Relaxed crystal structures

KNbTeO6 (P-31c), relaxed in r2SCAN:
{"group": "P-31c", "cell": {"a": 5.307, "c": 11.733}, "sites": [["K", "2b", 0, 0, 0], ["Nb", "2c", "1/3", "2/3", 0.25], ["Te", "2d", "2/3", "1/3", 0.25], ["O", "12i", 0.0094, 0.3957, 0.6572]]}

KNbWO6 (Ima2), relaxed in r2SCAN:
{"group": "Ima2", "cell": {"a": 7.332, "b": 10.204, "c": 7.603}, "sites": [["K", "4b", 0.25, 0.1635, 0], ["Nb", "4a", 0, 0, 0.3838], ["W", "4b", 0.25, 0.7521, 0.6549], ["O", "4b", 0.25, 0.067, 0.3584], ["O", "4b", 0.25, 0.6815, 0.369], ["O", "8c", 0.0676, 0.6295, 0.6822], ["O", "8c", 0.0697, 0.63, 0.0498]]}
